Relaxed surfaces of BaBiSe3 (P212121)

Miller indices refer to the conventional cell with roughly a = 4.4 Å, b = 16.0 Å, c = 17.2 Å. A slab's termination, or an adsorbate's site, needn't be the most stable one. Unless it was free, the lattice is the bulk crystal's, which may come from another functional.

A (133) slab (32 Ba, 32 Bi and 96 Se atoms), relaxed in r2SCAN+rVV10 with the first 89 atoms held:
160
Lattice="20.9032 0 0 8.3604 19.8262 0 0 0 30.9283" pbc="T T F"
Bi 15.94 5.552 12.359
Se 7.734 2.203 12.597
Se 24.07 9.975 12.645
Ba 25.525 12.809 12.579
Se 15.958 12.038 12.727
Bi 6.056 0.025 12.819
Se 20.205 11.217 12.818
Bi 10.539 15.152 12.878
Se 12.272 17.307 12.889
Se 7.938 12.891 12.994
Se 7.39 10.458 13.12
Se 15.754 2.837 13.228
Ba 19.071 2.432 13.349
Se 11.227 3.596 13.387
Ba 10.598 10.763 13.437
Ba 23.642 17.018 13.502
Bi 14.85 9.455 13.619
Se 12.466 13.386 13.591
Se 18.874 15.084 13.624
Se 21.778 4.292 13.663
Ba 23.74 6.975 13.718
Se 6.378 7.49 13.686
Bi 19.288 8.156 13.746
Se 16.315 18.152 13.72
Se 26.099 19.231 13.734
Se 13.515 0.051 13.94
Ba 15.117 15.21 13.965
Se 20.101 17.23 13.973
Ba 10.308 0.473 14.061
Se 22.817 13.955 14.077
Se 14.207 6.567 14.26
Bi 2.753 2.495 14.428
Se 18.336 5.672 14.475
Bi 28.094 17.593 14.534
Se 10.164 7.696 14.62
Se 0.7 0.138 14.752
Ba 8.575 4.777 14.826
Se 4.818 4.417 14.873
Se 26.26 15.317 14.919
Bi 18.153 12.03 15.054
Bi 13.153 3.789 15.282
Se 4.947 0.44 15.52
Ba 22.738 11.046 15.502
Se 21.283 8.212 15.568
Se 13.172 10.275 15.65
Se 17.418 9.454 15.741
Bi 11.629 18.088 15.742
Bi 7.752 13.389 15.801
Se 9.485 15.544 15.812
Se 5.151 11.128 15.917
Se 4.604 8.695 16.043
Se 12.967 1.074 16.15
Ba 16.284 0.669 16.272
Se 8.44 1.833 16.31
Ba 7.811 9 16.36
Ba 20.855 15.255 16.425
Bi 12.063 7.692 16.542
Se 9.679 11.623 16.514
Se 16.087 13.321 16.547
Se 18.992 2.529 16.586
Ba 20.954 5.212 16.641
Se 3.591 5.727 16.609
Se 13.528 16.389 16.643
Bi 16.502 6.393 16.669
Se 23.312 17.468 16.657
Ba 12.33 13.447 16.887
Se 17.314 15.467 16.896
Se 19.089 18.114 16.863
Se 20.03 12.192 17
Ba 15.881 18.537 16.984
Se 11.421 4.804 17.183
Bi 20.869 0.732 17.35
Se 15.549 3.909 17.398
Se 7.377 5.933 17.543
Bi 25.307 15.83 17.457
Ba 5.789 3.014 17.749
Se 27.177 18.201 17.675
Se 2.032 2.654 17.796
Se 23.473 13.554 17.842
Bi 15.366 10.267 17.977
Bi 10.366 2.026 18.205
Ba 19.951 9.283 18.425
Se 10.521 18.503 18.443
Se 18.497 6.449 18.491
Se 10.385 8.512 18.572
Se 14.632 7.691 18.664
Bi 4.966 11.626 18.723
Se 6.698 13.781 18.735
Bi 8.842 16.325 18.665
Bi 24.652 11.633 8.207
Se 23.908 9.189 8.721
Bi 23.446 15.567 9.35
Se 5.987 11.737 9.625
Se 16.151 1.267 9.807
Se 10.458 4.08 9.808
Se 22.954 12.903 9.934
Bi 9.004 1.988 10.04
Se 10.365 12.345 10.011
Ba 7.743 14.312 10.085
Se 10.971 14.631 10.104
Se 15.025 19.081 10.095
Se 14.297 5.329 10.314
Bi 13.477 16.981 10.251
Se 23.308 19.166 10.485
Se 20.534 1.297 10.631
Ba 22.239 4.152 10.613
Se 15.331 15.187 10.624
Ba 26.499 18.841 10.597
Se 3.869 5.975 10.707
Ba 13.612 12.375 10.717
Se 10.824 0.207 10.76
Ba 5.605 8.738 10.78
Se 25.641 15.706 10.875
Se 21.557 16.468 10.931
Bi 21.978 9.818 10.986
Ba 13.309 2.323 11.062
Ba 17.976 17.173 11.141
Se 21.117 7.305 11.55
Se 12.946 9.438 11.626
Se 3.451 1.874 11.85
Ba 11.768 6.412 11.929
Se 8.136 17.119 11.897
Bi 5.565 4.328 11.97
Se 7.62 6.19 11.973
Bi 9.735 19.579 11.967
Bi 20.935 13.808 12.198
Se 23.311 9.363 18.619
Se 22.968 7.005 18.657
Se 18.637 19.177 19
Se 5.444 0.04 19.187
Ba 21.959 18.415 19.312
Bi 9.321 6.001 19.37
Ba 5.116 7.293 19.394
Se 13.224 11.574 19.418
Se 15.933 0.826 19.518
Ba 17.962 3.472 19.483
Se 21.909 3.939 19.474
Se 6.865 9.901 19.45
Ba 17.973 13.483 19.493
Se 14.406 13.628 19.573
Ba 9.473 11.619 19.656
Se 10.608 14.632 19.676
Se 20.42 15.638 19.672
Se 16.236 16.46 19.729
Ba 13.052 16.688 19.839
Se 17.221 10.407 19.852
Se 8.385 2.967 19.974
Se 20.891 0.284 20.248
Bi 26.073 18.8 20.219
Bi 22.253 13.843 20.324
Se 24.514 16.632 20.3
Se 4.593 4.318 20.543
Se 20.67 11.786 20.591
Ba 3.035 1.553 20.853
Bi 7.271 0.055 21.162
Se 7.737 6.701 21.437
Se 19.392 1.391 21.656
Se 15.452 17.216 21.898
Bi 6.787 4.035 21.955
Se 5.717 1.316 22.89
